Computed properties of HfGe2O (Cmmm)

This crystal was modelled from HfTi2O (Cmmm; itself a constructed crystal) by replacing Ti by Ge.

How was it computed?
The geometry is from PBEsol (VASP, 520 eV cutoff) under symmetry constraints. Single-point runs followed with the hybrid HSE06 (VASP). Values from the machine-learned potential SevenNet-l3i5 follow a separate relaxation.

Computing times, on virtual CPUs of a shared Intel Xeon server
Method | k-points | One run
PBEsol (VASP) | 9×9×12 | not given
r2SCAN (GPAW) | 9×9×12 | 3.2 min on 8 CPUs
TM (VASP) | 9×9×12 | not given
HSE06 (VASP) | 8×8×10 | not given
RPA@PBEsol (VASP) | n/a | not given
SevenNet-l3i5 | n/a | under 1 s on 1 CPU
One run is the wall time to compute the 4-atom cell from scratch, at fixed geometry with those k-points, plus any analysis of its bands, orbitals and charges, which differs between methods. HSE06 (VASP) takes its exact exchange from every second k-point along each axis. The RPA's time for a cell covers about twenty starts of its program, on the primitive cell and several k-meshes, which count as one run.

The cell's proportions changed by 59% as it relaxed. A machine-learned potential finds that this structure, once disturbed, distorts and gains at least 562 meV per atom. The Fermi velocity is from interpolated bands, which at times puts it 10 to 20% too low. HSE06 tends to make a metal's bands too wide and its moments too large, so a GGA is often nearer to measurement. The density of states is a broadened average over interpolated bands, and can be 20% or more from the value at the Fermi level itself.

Where are the atoms?
The crystal is orthorhombic (Cmmm). Its primitive cell in fractional coordinates:
a, b, c = 6.168, 6.168, 2.978 Å; α, β, γ = 90°, 90°, 141.8°
O 0.5 0.5 0
Ge 0.671 0.329 0.5
Ge 0.329 0.671 0.5
Hf 0 0 0

What does the calculation predict?
Property | PBEsol | HSE06 | SevenNet-l3i5
Formation energy (eV/atom) | −0.605 | n/a | n/a
Volume per atom (Å³) | 17.52 | n/a | 17.96
Density of states at E_F (states/eV per atom) | 0.49 | 0.36 | n/a
Highest phonon at Γ (cm⁻¹) | 518 | n/a | 596
Mean Fermi velocity (10⁵ m/s) | 5.5 | 6.8 | n/a

It has no band gap in PBEsol, and the states at the Fermi level are mainly Hf d and Ge p. It has none in HSE06 either.

What is known of its stability?
At 0 K, PBEsol finds it unstable against strain. The RPA's numerical error is about 5 meV per atom in a crystal with a clear gap and 15 in one without (40 in a magnetic metal), or at times three times that, so it doesn't resolve smaller differences. In RPA@PBEsol (VASP), at the PBEsol geometry and so with some strain energy, this crystal's formation energy from the elements is −0.443 eV/atom.